Relaxed structures from a DFT study of these cases:
- the reaction Ru(dmbd)(CO)3 → Ru(dmbd)(CO)2* + CO (Ru(dmbd)(CO)3 = tricarbonyl(2,3-dimethylbutadiene)ruthenium) on amorphous Ta2O5 with 4.7 OH per nm²
- the reaction O-H* + Ru(dmbd)(CO)3 → O-Ru(CO)3(dmbd·H)* (Ru(dmbd)(CO)3 = tricarbonyl(2,3-dimethylbutadiene)ruthenium) on amorphous Ta2O5 with 4.7 OH per nm²
- tricarbonyl(2,3-dimethylbutadiene)ruthenium adsorbed on amorphous Ta2O5 with 4.7 OH per nm²

They can include metastable forms and reference structures, such as a clean host or a free molecule. Learned potentials proposed many of the starting structures, and made any amorphous part.

A slab (H12O66Ta24), relaxed in r2SCAN+rVV10 with the first 49 atoms held:
102
Lattice="11.1278 0 0 -0.443 11.4116 0 0 0 35" pbc="T T F"
H 3.724 9.519 6
H 2.882 7.387 6.176
O 2.842 9.295 6.318
O 2.924 6.495 6.567
H 0.595 9.244 6.573
H 1.854 0.684 7.546
O 0.745 9.534 7.479
H 6.773 5.905 7.679
O 9.882 7.999 7.74
O 7.698 6.181 7.752
O 4.599 10.292 7.785
O 2.536 0.328 8.125
O 4.84 5.154 8.054
Ta 2.679 9.712 8.248
Ta 3.183 6.081 8.387
O 7.596 0.341 8.471
O 9.711 10.951 8.577
H 5.228 4.592 8.747
O 1.61 5.16 8.701
O 10.525 2.332 8.774
O 10.202 5.142 8.752
Ta 9.133 6.652 8.841
O 3.209 7.957 8.753
Ta 5.841 0.005 9.033
O 1.934 2.64 8.963
Ta 10.502 9.309 9.037
O 4.866 1.625 9.154
Ta 9.224 1.087 9.33
Ta 0.372 3.85 9.551
O 7.918 2.576 9.663
O 1.227 9.526 9.707
Ta 3.028 1.444 9.814
O 8.508 8.423 9.819
O 3.427 10.754 9.916
O -0.254 7.551 10.128
O 3.652 5.792 10.381
O 8.093 5.994 10.474
O 5.946 4.169 10.618
O 5.814 10.594 10.649
Ta 7.89 4.029 10.814
O 9.86 3.814 10.904
O 9.649 0.663 11.041
O 5.704 8.032 10.97
O 10.435 9.963 11.014
O 1.763 1.004 11.234
O 3.557 2.826 11.165
O 1.224 3.877 11.188
Ta 7.494 7.897 11.373
O 2.809 8.551 11.393
Ta 4.313 4.604 11.553
Ta 0.813 8.406 11.568
Ta 4.361 9.525 11.557
Ta -0.203 11.388 12.225
O 1.324 6.791 12.497
O 7.67 9.398 12.493
O 3.814 11.215 12.503
O -0.048 2.018 12.589
O 7.996 3.512 12.584
Ta 1.929 2.742 12.72
O 10.251 8.063 12.747
O 1.021 9.975 12.706
O 2.894 4.654 12.923
O 5.388 5.474 12.894
Ta 10.019 3.59 12.982
O 9.922 5.427 13.015
O 7.696 6.838 13.031
O 4.803 8.951 13.287
O 3.567 2.373 13.709
O 9.727 10.998 13.668
O 1.685 0.882 13.756
O 0.758 3.946 13.812
Ta 3.555 0.451 14.064
Ta 1.751 5.84 14.134
Ta 9.64 7.023 14.122
O 7.416 0.277 14.174
Ta 8.144 10.191 14.189
Ta 6.499 5.896 14.332
O 2.865 7.354 14.635
O 9.37 3.161 14.767
O 0.13 6.547 14.99
O 8.716 8.512 15.003
Ta 4.134 8.626 15.084
O 3.06 10.183 15.05
O 8.333 5.701 15.207
O 5.001 0.901 15.327
O 6.34 4.229 15.274
O 5.561 7.104 15.285
O 6.102 9.679 15.387
H 3.177 4.166 15.609
O 2.594 4.93 15.603
Ta 6.684 0.44 15.986
Ta 8.076 3.784 15.952
H 6.419 9.166 16.142
O 8.217 10.961 16.156
O 7.409 2.104 16.546
H 8.519 10.432 16.898
O 4.196 8.655 17.051
H 4.377 7.838 17.524
O 8.721 4.359 17.629
O 5.704 11.069 17.629
H 5.151 10.275 17.729
H 9.098 5.216 17.842

A slab (C8H22O68RuTa24), relaxed in r2SCAN+rVV10 with the first 49 atoms held:
123
Lattice="11.1278 0 0 -0.443 11.4116 0 0 0 35" pbc="T T F"
H 3.724 9.519 6
H 2.882 7.387 6.176
O 2.842 9.295 6.318
O 2.924 6.495 6.567
H 0.595 9.244 6.573
H 1.854 0.684 7.546
O 0.745 9.534 7.479
H 6.773 5.905 7.679
O 9.882 7.999 7.74
O 7.698 6.181 7.752
O 4.599 10.292 7.785
O 2.536 0.328 8.125
O 4.84 5.154 8.054
Ta 2.679 9.712 8.248
Ta 3.183 6.081 8.387
O 7.596 0.341 8.471
O 9.711 10.951 8.577
H 5.228 4.592 8.747
O 1.61 5.16 8.701
O 10.525 2.332 8.774
O 10.202 5.142 8.752
Ta 9.133 6.652 8.841
O 3.209 7.957 8.753
Ta 5.841 0.005 9.033
O 1.934 2.64 8.963
Ta 10.502 9.309 9.037
O 4.866 1.625 9.154
Ta 9.224 1.087 9.33
Ta 0.372 3.85 9.551
O 7.918 2.576 9.663
O 1.227 9.526 9.707
Ta 3.028 1.444 9.814
O 8.508 8.423 9.819
O 3.427 10.754 9.916
O -0.254 7.551 10.128
O 3.652 5.792 10.381
O 8.093 5.994 10.474
O 5.946 4.169 10.618
O 5.814 10.594 10.649
Ta 7.89 4.029 10.814
O 9.86 3.814 10.904
O 9.649 0.663 11.041
O 5.704 8.032 10.97
O 10.435 9.963 11.014
O 1.763 1.004 11.234
O 3.557 2.826 11.165
O 1.224 3.877 11.188
Ta 7.494 7.897 11.373
O 2.809 8.551 11.393
Ta 4.32 4.613 11.549
Ta 0.815 8.428 11.568
Ta 4.363 9.526 11.564
Ta -0.213 11.405 12.226
O 7.679 9.398 12.488
O 3.822 11.22 12.501
O -0.065 2.032 12.596
O 7.998 3.495 12.578
O 1.384 6.812 12.558
Ta 1.923 2.734 12.714
O 1.028 9.986 12.686
O 5.375 5.571 12.829
O 10.305 8.044 12.78
O 2.899 4.648 12.918
Ta 9.992 3.59 13.012
O 9.916 5.423 13.032
O 7.732 6.847 13.026
O 4.772 8.939 13.302
O 1.661 0.868 13.722
O 9.732 10.999 13.665
O 3.523 2.372 13.757
O 0.768 3.948 13.83
O 7.419 0.28 14.147
Ta 3.532 0.413 14.068
Ta 1.775 5.838 14.129
Ta 9.652 7.019 14.154
Ta 8.142 10.195 14.187
Ta 6.498 5.907 14.294
O 9.335 3.215 14.809
O 2.853 7.308 14.818
O 0.149 6.493 15.002
O 8.75 8.528 15.003
O 2.988 10.13 14.97
H 3.277 4 15.14
O 6.378 4.18 15.055
Ta 4.153 8.607 15.117
O 8.299 5.756 15.244
O 4.974 0.836 15.332
O 5.54 7.08 15.277
O 6.139 9.657 15.366
O 2.807 4.76 15.518
H 1.143 2.492 15.914
Ta 6.7 0.466 15.966
Ta 8.046 3.853 15.998
H 6.46 9.154 16.127
O 8.236 11.002 16.133
H 2.43 1.389 16.464
O 7.344 2.143 16.515
C 1.552 1.962 16.773
H 8.508 10.481 16.893
O 4.329 8.881 17.041
H 0.793 1.242 17.098
H 0.412 4.353 17.223
O 8.985 4.259 17.579
C 5.087 4.728 17.636
O 5.818 11.085 17.628
Ru 3.232 4.685 17.712
O 6.262 4.747 17.693
H 3.671 8.551 17.669
H 5.276 10.269 17.676
H 3.925 1.044 17.766
C 1.872 2.915 17.882
C 1.125 4.135 18.011
C 2.889 6.43 18.247
H 8.703 4.72 18.371
C 3.869 1.534 18.735
C 2.98 2.737 18.748
O 2.642 7.429 18.789
H 4.883 1.796 19.035
H 0.816 4.476 18.992
H 3.501 0.797 19.458
C 3.227 3.841 19.658
H 4.157 3.793 20.215
H 2.405 4.233 20.249

A slab (C8H22O68RuTa24), relaxed in r2SCAN+rVV10 with the first 49 atoms held:
123
Lattice="11.1278 0 0 -0.443 11.4116 0 0 0 35" pbc="T T F"
H 3.724 9.519 6
H 2.882 7.387 6.176
O 2.842 9.295 6.318
O 2.924 6.495 6.567
H 0.595 9.244 6.573
H 1.854 0.684 7.546
O 0.745 9.534 7.479
H 6.773 5.905 7.679
O 9.882 7.999 7.74
O 7.698 6.181 7.752
O 4.599 10.292 7.785
O 2.536 0.328 8.125
O 4.84 5.154 8.054
Ta 2.679 9.712 8.248
Ta 3.183 6.081 8.387
O 7.596 0.341 8.471
O 9.711 10.951 8.577
H 5.228 4.592 8.747
O 1.61 5.16 8.701
O 10.525 2.332 8.774
O 10.202 5.142 8.752
Ta 9.133 6.652 8.841
O 3.209 7.957 8.753
Ta 5.841 0.005 9.033
O 1.934 2.64 8.963
Ta 10.502 9.309 9.037
O 4.866 1.625 9.154
Ta 9.224 1.087 9.33
Ta 0.372 3.85 9.551
O 7.918 2.576 9.663
O 1.227 9.526 9.707
Ta 3.028 1.444 9.814
O 8.508 8.423 9.819
O 3.427 10.754 9.916
O -0.254 7.551 10.128
O 3.652 5.792 10.381
O 8.093 5.994 10.474
O 5.946 4.169 10.618
O 5.814 10.594 10.649
Ta 7.89 4.029 10.814
O 9.86 3.814 10.904
O 9.649 0.663 11.041
O 5.704 8.032 10.97
O 10.435 9.963 11.014
O 1.763 1.004 11.234
O 3.557 2.826 11.165
O 1.224 3.877 11.188
Ta 7.494 7.897 11.373
O 2.809 8.551 11.393
Ta 4.316 4.604 11.553
Ta 0.812 8.425 11.563
Ta 4.362 9.523 11.561
Ta -0.205 11.401 12.222
O 1.355 6.806 12.528
O 7.679 9.402 12.485
O 3.811 11.221 12.495
O -0.062 2.025 12.589
O 7.99 3.512 12.586
Ta 1.919 2.74 12.719
O 10.269 8.058 12.744
O 1.031 9.983 12.692
O 2.901 4.658 12.936
O 5.39 5.465 12.901
Ta 10.006 3.597 12.997
O 9.921 5.431 12.996
O 7.695 6.842 13.027
O 4.774 8.943 13.294
O 1.677 0.88 13.725
O 3.538 2.386 13.742
O 9.76 10.987 13.677
O 0.756 3.95 13.809
Ta 3.56 0.446 14.061
Ta 1.757 5.848 14.122
Ta 9.637 7.022 14.12
O 7.486 0.298 14.159
Ta 8.166 10.188 14.18
Ta 6.498 5.901 14.341
O 2.889 7.295 14.741
O 9.37 3.198 14.789
O 0.138 6.537 14.959
O 8.729 8.509 15
O 3.048 10.179 15.031
Ta 4.144 8.627 15.116
O 5.075 0.886 15.226
O 8.338 5.708 15.183
O 6.333 4.26 15.32
O 5.575 7.126 15.285
H 3.17 4.029 15.391
O 6.126 9.688 15.357
O 2.594 4.772 15.613
Ta 6.732 0.453 15.967
H 2.088 1.478 16.036
Ta 8.078 3.82 15.992
H 6.451 9.171 16.107
O 8.235 10.952 16.159
H 0.246 2.757 16.466
O 7.418 2.121 16.551
H 3.642 1.902 16.819
H 8.527 10.414 16.9
C 2.619 1.571 16.989
O 4.238 8.767 17.052
H 2.671 0.575 17.439
C 0.571 3.017 17.47
H 4.362 8.013 17.647
O 5.676 11.112 17.591
O 8.643 4.444 17.659
H 5.135 10.303 17.672
Ru 1.929 4.738 17.785
C 0.509 5.942 17.779
C 1.85 2.508 17.872
H 9.21 5.203 17.869
O 10.645 6.52 17.978
H 10.897 3.099 18.194
C 3.337 5.832 18.324
O 4.215 6.486 18.718
H 4.458 2.298 18.784
C 2.424 3.014 19.064
C 3.766 2.585 19.575
C 1.619 4.009 19.747
H 0.57 3.797 19.933
H 3.65 1.718 20.235
H 4.223 3.38 20.164
H 2.097 4.522 20.576

A slab (C9H22O69RuTa24), relaxed in r2SCAN+rVV10 with the first 49 atoms held:
125
Lattice="11.1278 0 0 -0.443 11.4116 0 0 0 35" pbc="T T F"
H 3.724 9.519 6
H 2.882 7.387 6.176
O 2.842 9.295 6.318
O 2.924 6.495 6.567
H 0.595 9.244 6.573
H 1.854 0.684 7.546
O 0.745 9.534 7.479
H 6.773 5.905 7.679
O 9.882 7.999 7.74
O 7.698 6.181 7.752
O 4.599 10.292 7.785
O 2.536 0.328 8.125
O 4.84 5.154 8.054
Ta 2.679 9.712 8.248
Ta 3.183 6.081 8.387
O 7.596 0.341 8.471
O 9.711 10.951 8.577
H 5.228 4.592 8.747
O 1.61 5.16 8.701
O 10.525 2.332 8.774
O 10.202 5.142 8.752
Ta 9.133 6.652 8.841
O 3.209 7.957 8.753
Ta 5.841 0.005 9.033
O 1.934 2.64 8.963
Ta 10.502 9.309 9.037
O 4.866 1.625 9.154
Ta 9.224 1.087 9.33
Ta 0.372 3.85 9.551
O 7.918 2.576 9.663
O 1.227 9.526 9.707
Ta 3.028 1.444 9.814
O 8.508 8.423 9.819
O 3.427 10.754 9.916
O -0.254 7.551 10.128
O 3.652 5.792 10.381
O 8.093 5.994 10.474
O 5.946 4.169 10.618
O 5.814 10.594 10.649
Ta 7.89 4.029 10.814
O 9.86 3.814 10.904
O 9.649 0.663 11.041
O 5.704 8.032 10.97
O 10.435 9.963 11.014
O 1.763 1.004 11.234
O 3.557 2.826 11.165
O 1.224 3.877 11.188
Ta 7.494 7.897 11.373
O 2.809 8.551 11.393
Ta 0.806 8.426 11.548
Ta 4.329 4.613 11.555
Ta 4.377 9.518 11.607
Ta -0.211 11.404 12.219
O 1.221 6.769 12.429
O 7.697 9.409 12.469
O 3.771 11.209 12.511
O -0.048 2.029 12.563
O 8.008 3.508 12.585
Ta 1.949 2.711 12.712
O 10.195 8.095 12.706
O 0.983 9.974 12.728
O 5.379 5.506 12.892
Ta 10.039 3.597 12.971
O 2.924 4.593 12.961
O 9.963 5.434 12.982
O 7.695 6.825 12.998
O 4.849 9.019 13.342
O 1.619 0.852 13.739
O 3.552 2.281 13.692
O 9.696 11.111 13.701
O 0.788 3.923 13.834
Ta 1.75 5.83 14.026
Ta 3.465 0.363 14.081
Ta 9.652 7.016 14.081
O 3.106 7.122 14.212
Ta 8.194 10.15 14.163
Ta 6.491 5.957 14.334
O 6.702 11.311 14.25
O 9.393 3.185 14.751
O 0.147 6.661 14.918
O 8.673 8.488 14.968
O 2.887 10.036 14.956
O 8.34 5.677 15.146
Ta 4.019 8.514 15.119
O 6.277 4.315 15.303
O 5.683 7.271 15.263
O 4.793 0.779 15.477
H 11.043 1.654 15.927
Ta 8.016 3.765 15.882
O 2.265 5.295 15.859
H 1.517 2.499 16.03
H 0.758 10.12 16.001
Ta 6.504 0.323 16.061
O 7.349 2.025 16.213
O 5.327 9.737 16.209
O 7.983 10.721 16.175
C 0.854 1.757 16.459
H 1.617 4.929 16.467
H 10.364 10.811 16.558
H 2.987 6.908 16.771
O 3.351 7.814 16.761
C 0.277 10.647 16.831
H 8.262 10.153 16.898
C 1.392 0.558 17.045
H 5.662 9.295 16.997
H 3.112 2.718 17.167
O 8.529 4.21 17.631
H 0.327 9.997 17.704
C 2.54 0.722 17.877
H 9.237 4.786 17.939
H 3.392 10.453 17.908
O 6.458 0.126 17.977
C 3.021 2.067 18.03
O 0.197 4.974 18.445
H 7.127 0.509 18.553
Ru 0.891 2.016 18.644
C 0.497 3.866 18.576
C 2.731 10.985 18.597
H 3.794 2.216 18.776
C 10.252 1.354 18.889
O 9.19 0.929 19.009
H 2.004 10.263 18.968
H 3.343 11.338 19.426
C 1.353 1.806 20.496
O 1.668 1.682 21.589

A slab (H12O66Ta24), relaxed in r2SCAN+rVV10 with the first 49 atoms held:
102
Lattice="11.1278 0 0 -0.443 11.4116 0 0 0 35" pbc="T T F"
H 3.724 9.519 6
H 2.882 7.387 6.176
O 2.842 9.295 6.318
O 2.924 6.495 6.567
H 0.595 9.244 6.573
H 1.854 0.684 7.546
O 0.745 9.534 7.479
H 6.773 5.905 7.679
O 9.882 7.999 7.74
O 7.698 6.181 7.752
O 4.599 10.292 7.785
O 2.536 0.328 8.125
O 4.84 5.154 8.054
Ta 2.679 9.712 8.248
Ta 3.183 6.081 8.387
O 7.596 0.341 8.471
O 9.711 10.951 8.577
H 5.228 4.592 8.747
O 1.61 5.16 8.701
O 10.525 2.332 8.774
O 10.202 5.142 8.752
Ta 9.133 6.652 8.841
O 3.209 7.957 8.753
Ta 5.841 0.005 9.033
O 1.934 2.64 8.963
Ta 10.502 9.309 9.037
O 4.866 1.625 9.154
Ta 9.224 1.087 9.33
Ta 0.372 3.85 9.551
O 7.918 2.576 9.663
O 1.227 9.526 9.707
Ta 3.028 1.444 9.814
O 8.508 8.423 9.819
O 3.427 10.754 9.916
O -0.254 7.551 10.128
O 3.652 5.792 10.381
O 8.093 5.994 10.474
O 5.946 4.169 10.618
O 5.814 10.594 10.649
Ta 7.89 4.029 10.814
O 9.86 3.814 10.904
O 9.649 0.663 11.041
O 5.704 8.032 10.97
O 10.435 9.963 11.014
O 1.763 1.004 11.234
O 3.557 2.826 11.165
O 1.224 3.877 11.188
Ta 7.494 7.897 11.373
O 2.809 8.551 11.393
Ta 0.81 8.423 11.547
Ta 4.326 4.612 11.551
Ta 4.375 9.519 11.61
Ta -0.208 11.404 12.216
O 1.225 6.758 12.408
O 7.701 9.401 12.476
O 3.764 11.206 12.508
O -0.045 2.029 12.557
O 8.005 3.505 12.584
Ta 1.95 2.717 12.715
O 10.209 8.094 12.72
O 0.994 9.983 12.72
O 2.916 4.602 12.947
O 5.371 5.523 12.881
Ta 10.037 3.586 12.974
O 9.957 5.425 12.99
O 7.702 6.821 12.999
O 4.842 9.021 13.352
O 3.56 2.285 13.676
O 9.698 11.104 13.691
O 1.617 0.872 13.769
O 0.786 3.92 13.845
Ta 1.743 5.832 14.024
Ta 3.462 0.366 14.079
Ta 9.653 7.009 14.082
O 3.037 7.181 14.244
Ta 8.204 10.145 14.173
O 6.687 11.286 14.248
Ta 6.488 5.956 14.32
O 9.38 3.154 14.743
O 0.145 6.64 14.924
O 8.674 8.482 14.972
O 2.883 10.058 14.978
Ta 4.012 8.535 15.133
O 8.329 5.673 15.164
O 5.664 7.258 15.243
O 6.276 4.284 15.251
O 4.803 0.803 15.459
O 2.377 5.251 15.8
Ta 7.998 3.749 15.863
Ta 6.504 0.317 16.049
O 5.341 9.75 16.224
O 8.014 10.757 16.161
O 7.335 2.024 16.279
H 2.004 4.492 16.255
H 3.074 6.912 16.827
O 3.415 7.823 16.797
H 8.316 10.22 16.897
H 5.492 9.412 17.115
O 8.557 4.222 17.606
H 8.861 5.094 17.87
O 6.437 0.068 17.977
H 6.874 0.688 18.566
